Relaxed crystal structures

KHgF3 (R-3c), relaxed in r2SCAN:
{"group": "R-3c", "cell": {"a": 6.391, "c": 14.719}, "sites": [["K", "6a", 0, 0, 0.25], ["Hg", "6b", 0, 0, 0], ["F", "18e", 0.4102, 0, 0.25]]}

K3OF (R3c), relaxed in r2SCAN:
{"group": "R3c", "cell": {"a": 6.688, "c": 17.62}, "sites": [["O", "6a", 0, 0, 0], ["F", "6a", 0, 0, 0.2909], ["K", "18b", 0.0402, 0.3709, 0.0616]]}

Rb2K2OF2 (Cmmm), relaxed in r2SCAN:
{"group": "Cmmm", "cell": {"a": 7.46, "b": 11.549, "c": 3.911}, "sites": [["O", "2a", 0, 0, 0], ["F", "4f", 0.25, 0.25, 0.5], ["Rb", "4h", 0.2392, 0, 0.5], ["K", "4i", 0, 0.2215, 0]]}

K3OF (R-3), relaxed in r2SCAN:
{"group": "R-3", "cell": {"a": 6.72, "c": 17.602}, "sites": [["O", "6c", 0, 0, 0.1469], ["F", "6c", 0, 0, 0.3564], ["K", "18f", 0.3, 0.0126, 0.2475]]}

Cs2KOF (P-1), relaxed in r2SCAN:
{"group": "P-1", "cell": {"a": 7.861, "b": 7.775, "c": 7.126, "alpha": 57.94, "beta": 58.06, "gamma": 53.28}, "sites": [["O", "2i", 0.1633, 0.1354, 0.1492], ["F", "2i", 0.3849, 0.3134, 0.3703], ["K", "2i", 0.5394, 0.9685, 0.2317], ["Cs", "2i", 0.2503, 0.5368, 0.9258], ["Cs", "2i", 0.9708, 0.2155, 0.5872]]}

Cs2K2OF2 (Cmmm), relaxed in r2SCAN:
{"group": "Cmmm", "cell": {"a": 7.691, "b": 12.144, "c": 3.883}, "sites": [["O", "2a", 0, 0, 0], ["F", "4f", 0.25, 0.25, 0.5], ["Cs", "4h", 0.2503, 0, 0.5], ["K", "4i", 0, 0.2178, 0]]}

Cs5KO2F2 (P1), relaxed in r2SCAN:
{"group": "P1", "cell": {"a": 7.857, "b": 7.749, "c": 7.645, "alpha": 57.12, "beta": 56.81, "gamma": 55.11}, "sites": [["O", "1a", 0.16, 0.138, 0.149], ["O", "1a", 0.8429, 0.8476, 0.845], ["F", "1a", 0.3826, 0.3337, 0.3175], ["F", "1a", 0.6371, 0.6779, 0.5748], ["K", "1a", 0.5492, 0.967, 0.206], ["Cs", "1a", 0.4548, 0.0442, 0.748], ["Cs", "1a", 0.2461, 0.5544, 0.9238], ["Cs", "1a", 0.7786, 0.4393, 0.0335], ["Cs", "1a", 0.9684, 0.2261, 0.5469], ["Cs", "1a", 0.0529, 0.7632, 0.4182]]}

Cs2KOF (C2/m), relaxed in r2SCAN:
{"group": "C2/m", "cell": {"a": 18.733, "b": 3.96, "c": 7.768, "beta": 100.68}, "sites": [["F", "2a", 0, 0, 0], ["F", "2c", 0, 0, 0.5], ["Cs", "4i", 0.1685, 0, 0.06], ["Cs", "4i", 0.1588, 0, 0.5644], ["O", "4i", 0.6629, 0, 0.8023], ["K", "4i", 0.5205, 0, 0.7628]]}

K2NaOF (P4/nmm), relaxed in r2SCAN:
{"group": "P4/nmm", "origin": 1, "cell": {"a": 3.832, "c": 12.066}, "sites": [["Na", "2a", 0, 0, 0], ["O", "2c", 0, 0.5, 0.1112], ["K", "2c", 0, 0.5, 0.3849], ["F", "2c", 0, 0.5, 0.6008], ["K", "2c", 0, 0.5, 0.8123]]}

K5Na2O2F3 (I4/mmm), relaxed in r2SCAN:
{"group": "I4/mmm", "cell": {"a": 3.813, "c": 29.737}, "sites": [["F", "2a", 0, 0, 0], ["K", "2b", 0, 0, 0.5], ["Na", "4d", 0, 0.5, 0.25], ["K", "4e", 0, 0, 0.0906], ["O", "4e", 0, 0, 0.2046], ["K", "4e", 0, 0, 0.3267], ["F", "4e", 0, 0, 0.4129]]}

K4HgO2F2 (I4/mmm), relaxed in r2SCANh:
{"group": "I4/mmm", "cell": {"a": 3.836, "c": 24.505}, "sites": [["Hg", "2a", 0, 0, 0], ["O", "4e", 0, 0, 0.0801], ["K", "4e", 0, 0, 0.1945], ["F", "4e", 0, 0, 0.301], ["K", "4e", 0, 0, 0.4053]]}

K4CdO2F2 (I4/mmm), relaxed in r2SCANh:
{"group": "I4/mmm", "cell": {"a": 3.821, "c": 24.723}, "sites": [["Cd", "2a", 0, 0, 0], ["O", "4e", 0, 0, 0.079], ["K", "4e", 0, 0, 0.1946], ["F", "4e", 0, 0, 0.3003], ["K", "4e", 0, 0, 0.4036]]}
